Relaxed point defects in Hf2NbN3 (Cmcm)

Each is one defect in a periodic cell, named by the atoms that it adds and removes. Nearby atoms may have rearranged, and its site needn't be the most stable one. Unless it was free, the lattice is the bulk crystal's, which may come from another functional.

One N vacancy (Hf24N35Nb12), relaxed in r2SCAN:
71
Lattice="-6.7552 -6.8021 0 0 -13.6042 0 0 -4.5347 8.9057" pbc="T T T"
Nb 0 -5.512 1.04
N -4.458 -16.99 1.113
N -2.303 -14.769 1.111
Hf -4.621 -14.732 1.113
N -4.462 -12.49 1.115
Hf -2.149 -12.475 1.111
Nb 0 -10.404 1.113
Hf -4.603 -10.238 1.13
N -2.298 -10.188 1.113
N -4.452 -7.967 1.111
Hf -2.135 -7.93 1.113
N 0 -7.946 1.101
Hf -4.606 -5.673 1.111
N -2.293 -5.688 1.115
Hf -2.153 -3.436 1.13
N 0 -3.207 1.144
Nb 0 -0.948 1.133
Nb 0 -12.467 3.16
N 0 -5.826 3.183
Hf -4.601 -17.021 3.332
N -2.302 -16.991 3.345
N -4.45 -14.743 3.329
Hf -2.136 -14.714 3.318
N -4.453 -10.189 3.345
Hf -2.154 -10.219 3.332
Hf -4.619 -7.912 3.318
N -2.305 -7.941 3.329
Nb 0 -3.544 3.33
N -4.443 -19.271 3.359
N 0 -14.823 3.4
Hf -4.599 -12.469 3.351
N -2.313 -12.469 3.359
N 0 -10.218 3.355
Hf -2.156 -5.667 3.351
Nb 0 -7.989 3.473
N 0 -12.313 5.399
Nb 0 -5.603 5.45
Hf -4.605 -14.729 5.546
Hf -2.15 -7.927 5.546
Hf -4.613 -19.274 5.585
N -4.447 -17.003 5.554
Hf -2.137 -17.016 5.556
N -2.297 -14.74 5.567
N -4.445 -12.467 5.581
Hf -2.142 -12.472 5.585
Hf -4.618 -10.214 5.556
N -2.308 -10.201 5.554
Nb 0 -10.084 5.594
N -4.458 -7.938 5.567
N -2.31 -5.665 5.581
N 0 -3.305 5.619
Nb 0 -14.557 5.661
N 0 -7.803 5.713
Nb 0 -12.622 7.625
Hf -4.587 -21.561 7.805
N -4.459 -19.284 7.801
Hf -2.133 -19.262 7.811
Hf -4.6 -16.994 7.783
N -2.306 -17.013 7.773
Hf -2.168 -14.759 7.805
N 0 -14.822 7.834
N -4.456 -14.734 7.792
Hf -4.623 -12.46 7.811
N -2.296 -12.482 7.801
N 0 -10.397 7.81
N -4.449 -10.211 7.773
Hf -2.155 -10.192 7.783
N -2.299 -7.932 7.792
N 0 -5.74 7.753
Nb 0 -8.092 7.872
Nb 0 -17.023 7.968
